Relaxed surfaces of GaMn2SnNi4 (P4/mmm)

Miller indices refer to the conventional cell with roughly a = 4.1 Å, c = 6.0 Å. A slab's termination, or an adsorbate's site, needn't be the most stable one. Unless it was free, the lattice is the bulk crystal's, which may come from another functional.

A (112) slab with C added as an adsorbate (1 C, 4 Ga, 8 Mn, 16 Ni and 4 Sn atoms, net moment 34.1 μB), relaxed in RPBE with the first 16 atoms held:
33
Lattice="5.8958 0 0 0 8.5577 0 0 0 20.8334" pbc="T T F"
Sn 2.948 2.32 5.631
Ga 2.948 6.537 5.89
Mn 0 6.561 5.883
Mn 0 2.332 5.975
Ni 1.601 0.091 6.086
Ni 4.295 0.091 6.086
Ni 1.515 4.48 6.155
Ni 4.38 4.48 6.155
Ni 1.473 6.563 7.981
Ni 4.423 6.563 7.981
Sn 0 0.238 8.121
Ni 1.545 2.412 8.099
Ni 4.351 2.412 8.099
Ga 0 4.477 8.116
Mn 2.948 0.241 8.185
Mn 2.948 4.504 8.175
Mn 0 2.493 10.201
Ga 2.948 2.471 10.185
Ni 1.467 4.56 10.238
Ni 4.429 4.56 10.238
Mn 0 6.702 10.153
Sn 2.948 6.76 10.19
Ni 1.475 0.42 10.381
Ni 4.421 0.42 10.381
Ni 1.557 2.557 12.19
Ni 4.339 2.557 12.19
Ni 1.221 6.978 12.328
Ni 4.675 6.978 12.328
Ga 0 0.606 12.44
Mn 2.948 0.345 12.528
Mn 2.948 4.925 12.511
Sn 0 4.634 12.599
C 2.948 6.896 12.911

A (112) slab with C added as an adsorbate (1 C, 4 Ga, 8 Mn, 16 Ni and 4 Sn atoms, net moment 34.3 μB), relaxed in RPBE with the first 16 atoms held:
33
Lattice="5.8958 0 0 0 8.5577 0 0 0 20.8334" pbc="T T F"
Sn 2.948 2.32 5.631
Ga 2.948 6.537 5.89
Mn 0 6.561 5.883
Mn 0 2.332 5.975
Ni 1.601 0.091 6.086
Ni 4.295 0.091 6.086
Ni 1.515 4.48 6.155
Ni 4.38 4.48 6.155
Ni 1.473 6.563 7.981
Ni 4.423 6.563 7.981
Sn 0 0.238 8.121
Ni 1.545 2.412 8.099
Ni 4.351 2.412 8.099
Ga 0 4.477 8.116
Mn 2.948 0.241 8.185
Mn 2.948 4.504 8.175
Mn 0 2.482 10.112
Ga 2.948 2.554 10.212
Sn 2.948 6.74 10.202
Mn 0 6.798 10.197
Ni 1.394 4.594 10.251
Ni 4.502 4.594 10.251
Ni 1.527 0.463 10.358
Ni 4.369 0.463 10.358
Ni 1.235 2.63 12.223
Ni 4.661 2.63 12.223
Ni 1.461 7.031 12.272
Ni 4.435 7.031 12.272
Ga 0 0.474 12.391
Mn 2.948 4.596 12.44
Mn 2.948 0.681 12.509
Sn 0 4.908 12.678
C 2.948 2.638 12.846

A (112) slab with O added as an adsorbate (4 Ga, 8 Mn, 16 Ni, 1 O and 4 Sn atoms, net moment 35.8 μB), relaxed in RPBE with the first 16 atoms held:
33
Lattice="5.8958 0 0 0 8.5577 0 0 0 20.8334" pbc="T T F"
Sn 2.948 2.32 5.631
Ga 2.948 6.537 5.89
Mn 0 6.561 5.883
Mn 0 2.332 5.975
Ni 1.601 0.091 6.086
Ni 4.295 0.091 6.086
Ni 1.515 4.48 6.155
Ni 4.38 4.48 6.155
Ni 1.473 6.563 7.981
Ni 4.423 6.563 7.981
Sn 0 0.238 8.121
Ni 1.545 2.412 8.099
Ni 4.351 2.412 8.099
Ga 0 4.477 8.116
Mn 2.948 0.241 8.185
Mn 2.948 4.504 8.175
Mn 0 2.469 10.135
Ga 2.948 2.534 10.181
Sn 2.948 6.728 10.193
Mn 0 6.775 10.203
Ni 1.414 4.57 10.254
Ni 4.482 4.57 10.254
Ni 1.543 0.456 10.371
Ni 4.353 0.456 10.371
Ni 1.24 2.57 12.227
Ni 4.656 2.57 12.227
Ni 1.489 6.979 12.279
Ni 4.406 6.979 12.279
Ga 0 0.405 12.382
Mn 2.948 4.568 12.491
Mn 2.948 0.643 12.588
Sn 0 4.873 12.687
O 2.948 2.617 13.163

A (112) slab with O added as an adsorbate (4 Ga, 8 Mn, 16 Ni, 1 O and 4 Sn atoms, net moment 35.6 μB), relaxed in RPBE with the first 16 atoms held:
33
Lattice="5.8958 0 0 0 8.5577 0 0 0 20.8334" pbc="T T F"
Sn 2.948 2.32 5.631
Ga 2.948 6.537 5.89
Mn 0 6.561 5.883
Mn 0 2.332 5.975
Ni 1.601 0.091 6.086
Ni 4.295 0.091 6.086
Ni 1.515 4.48 6.155
Ni 4.38 4.48 6.155
Ni 1.473 6.563 7.981
Ni 4.423 6.563 7.981
Sn 0 0.238 8.121
Ni 1.545 2.412 8.099
Ni 4.351 2.412 8.099
Ga 0 4.477 8.116
Mn 2.948 0.241 8.185
Mn 2.948 4.504 8.175
Mn 0 2.459 10.21
Ga 2.948 2.482 10.18
Mn 0 6.719 10.159
Sn 2.948 6.726 10.169
Ni 1.447 4.552 10.251
Ni 4.449 4.552 10.251
Ni 1.523 0.397 10.379
Ni 4.373 0.397 10.379
Ni 1.579 2.484 12.198
Ni 4.317 2.484 12.198
Ni 1.22 6.881 12.305
Ni 4.675 6.881 12.305
Ga 0 0.529 12.393
Mn 2.948 0.261 12.612
Sn 0 4.535 12.636
Mn 2.948 4.832 12.558
O 2.948 6.839 13.211

A (112) slab (4 Ga, 8 Mn, 16 Ni and 4 Sn atoms, net moment 36 μB), relaxed in RPBE with the first 16 atoms held:
32
Lattice="5.8958 0 0 0 8.5577 0 0 0 20.8334" pbc="T T F"
Sn 2.948 2.32 5.631
Ga 2.948 6.537 5.89
Mn 0 6.561 5.883
Mn 0 2.332 5.975
Ni 1.601 0.091 6.086
Ni 4.295 0.091 6.086
Ni 1.515 4.48 6.155
Ni 4.38 4.48 6.155
Ni 1.473 6.563 7.981
Ni 4.423 6.563 7.981
Sn 0 0.238 8.121
Ni 1.545 2.412 8.099
Ni 4.351 2.412 8.099
Ga 0 4.477 8.116
Mn 2.948 0.241 8.185
Mn 2.948 4.504 8.175
Mn 0 6.738 10.149
Mn 0 2.476 10.158
Ga 2.948 2.501 10.224
Ni 1.407 4.567 10.237
Ni 4.489 4.567 10.237
Sn 2.948 6.742 10.211
Ni 1.485 0.423 10.35
Ni 4.41 0.423 10.35
Ni 1.426 2.519 12.183
Ni 4.469 2.519 12.183
Ni 1.343 6.908 12.238
Ni 4.553 6.908 12.238
Ga 0 0.46 12.443
Mn 2.948 4.655 12.355
Mn 2.948 0.444 12.451
Sn 0 4.686 12.704
